Relaxed structures: P63/m LaBr3(10-10) on P4/nmm LaCuOSe(100)

2 cells of LaBr3(10-10) on 2 of LaCuOSe(100), with [1-210] along [010]; the film is strained by +1.4% and −3.1% in the plane and +1.8% along its normal. The learned potential PET-MAD placed the film on the substrate, for up to three pairs of terminations. DFT then relaxed up to 6 Å on each side of the interface, with the rest of the substrate held and the rest of the film rigid, and the same atoms of each slab alone.

The interface (36 Br, 18 Cu, 30 La, 18 O and 18 Se atoms), relaxed in r2SCAN+rVV10:
120
Lattice="8.0851 0 0 0 8.7482 0 0 0 51.2" pbc="T T F"
O 0.002 3.959 6.64
O 4.044 3.959 6.64
Se 2.026 7.376 6.576
Se 6.069 7.376 6.576
La 2.023 2.94 6.819
La 6.065 2.94 6.819
Cu 0.007 8.452 7.169
Cu 4.05 8.452 7.169
La 0.001 5.516 8.506
La 4.043 5.516 8.506
O 2.022 4.322 8.605
O 6.065 4.322 8.605
Se 0.005 1.455 8.813
Se 4.048 1.455 8.813
Cu 2.028 8.581 8.763
Cu 6.071 8.581 8.763
La 2.022 3.161 10.734
La 6.065 3.161 10.734
O 0.001 4.395 10.655
O 4.043 4.395 10.655
Se 2.024 7.193 10.738
Se 6.067 7.193 10.738
Cu 0.005 8.653 10.757
Cu 4.048 8.653 10.757
Cu 2.021 0 12.718
Cu 6.064 0 12.718
Se 0 1.47 12.718
Se 4.043 1.47 12.718
O 2.021 4.374 12.718
O 6.064 4.374 12.718
La 0 5.61 12.718
La 4.043 5.61 12.718
Cu 0 0 14.74
Cu 4.043 0 14.74
La 2.021 3.139 14.74
La 6.064 3.139 14.74
O 0 4.374 14.74
O 4.043 4.374 14.74
Se 2.021 7.278 14.74
Se 6.064 7.278 14.74
Cu 2.021 0 16.761
Cu 6.064 0 16.761
Se 0 1.47 16.761
Se 4.043 1.47 16.761
O 2.021 4.374 16.761
O 6.064 4.374 16.761
La 0 5.61 16.761
La 4.043 5.61 16.761
Se 2.012 7.216 18.73
Cu 0.009 8.684 18.747
Cu 4.035 8.665 18.718
La 2.015 3.142 18.758
La 6.067 3.155 18.762
O 0.001 4.388 18.805
O 4.038 4.384 18.809
Se 6.071 7.236 18.796
Se 4.038 1.446 20.678
Se 0.002 1.496 20.693
Cu 2.06 8.555 20.738
O 1.992 4.311 20.839
O 6.084 4.35 20.84
Cu 6.06 8.669 20.768
La 4.025 5.53 20.918
La 0.011 5.53 20.958
Cu 0.038 8.503 22.313
Cu 4.062 8.456 22.376
O 4.034 3.983 22.636
La 2.013 3.005 22.728
La 6.069 2.971 22.672
O 8.077 4.021 22.839
Se 2.017 7.365 22.886
Se 6.124 7.502 23.075
Br 4.086 1.569 24.851
Br 4.166 5.446 25.103
Br 7.44 1.534 25.905
La 5.423 7.847 26.139
Br 7.537 5.596 26.236
Br 2.2 7.927 26.844
Br 2.175 3.48 27.023
La 5.332 3.561 26.971
Br 4.581 1.154 28.525
Br 4.566 5.882 28.646
La 1.437 1.296 28.936
La 1.38 5.749 28.869
Br 7.378 7.952 28.953
Br 7.352 3.478 29.228
Br 2.651 3.525 30.633
Br 2.651 7.899 30.633
Br 0.096 1.32 31.857
Br 0.096 5.694 31.857
Br 3.503 1.337 33.343
Br 3.503 5.711 33.343
La 1.372 3.514 33.585
La 1.372 7.888 33.585
Br 6.271 3.512 33.953
Br 6.271 7.886 33.953
Br 0.517 1.331 35.564
Br 0.517 5.705 35.564
La 5.418 1.327 35.933
La 5.418 5.702 35.933
Br 3.285 3.51 36.175
Br 3.285 7.884 36.175
Br 6.693 3.525 37.662
Br 6.693 7.899 37.662
Br 4.138 1.32 38.885
Br 4.138 5.694 38.885
Br 7.507 1.323 40.367
Br 7.507 5.697 40.367
La 5.386 3.51 40.62
La 5.386 7.884 40.62
Br 2.208 3.511 40.895
Br 2.208 7.886 40.895
Br 4.507 1.322 42.589
Br 4.507 5.696 42.589
La 1.385 1.326 42.876
La 1.385 5.7 42.876
Br 7.282 3.512 43.204
Br 7.282 7.886 43.204
Br 2.332 3.513 44.701
Br 2.332 7.887 44.701

The strained slab of P63/m LaBr3(10-10) alone (36 Br and 12 La atoms), relaxed in r2SCAN+rVV10:
48
Lattice="8.0851 0 0 0 8.7482 0 0 0 33.6" pbc="T T F"
Br 4.475 1.333 6.858
Br 4.474 5.707 6.859
Br 7.616 1.332 8.34
Br 7.616 5.707 8.34
La 5.425 3.519 8.692
La 5.425 7.894 8.692
Br 2.305 3.521 8.955
Br 2.304 7.895 8.954
Br 4.605 1.333 10.667
Br 4.604 5.707 10.667
La 1.423 1.334 10.931
La 1.423 5.708 10.931
Br 7.378 3.518 11.187
Br 7.378 7.892 11.186
Br 2.667 3.525 12.675
Br 2.667 7.899 12.675
Br 0.113 1.319 13.899
Br 0.113 5.693 13.899
Br 3.519 1.336 15.385
Br 3.519 5.71 15.385
La 1.388 3.514 15.628
La 1.388 7.888 15.628
Br 6.288 3.511 15.996
Br 6.288 7.885 15.996
Br 0.534 1.331 17.606
Br 0.534 5.705 17.606
La 5.435 1.327 17.975
La 5.435 5.701 17.975
Br 3.302 3.509 18.217
Br 3.302 7.883 18.217
Br 6.71 3.525 19.704
Br 6.71 7.899 19.704
Br 4.155 1.319 20.928
Br 4.155 5.693 20.928
Br 7.524 1.322 22.41
Br 7.524 5.696 22.41
La 5.402 3.509 22.663
La 5.402 7.883 22.663
Br 2.225 3.511 22.937
Br 2.225 7.885 22.937
Br 4.523 1.322 24.632
Br 4.523 5.696 24.632
La 1.402 1.325 24.918
La 1.402 5.699 24.918
Br 7.299 3.511 25.246
Br 7.299 7.885 25.246
Br 2.349 3.512 26.743
Br 2.349 7.886 26.743
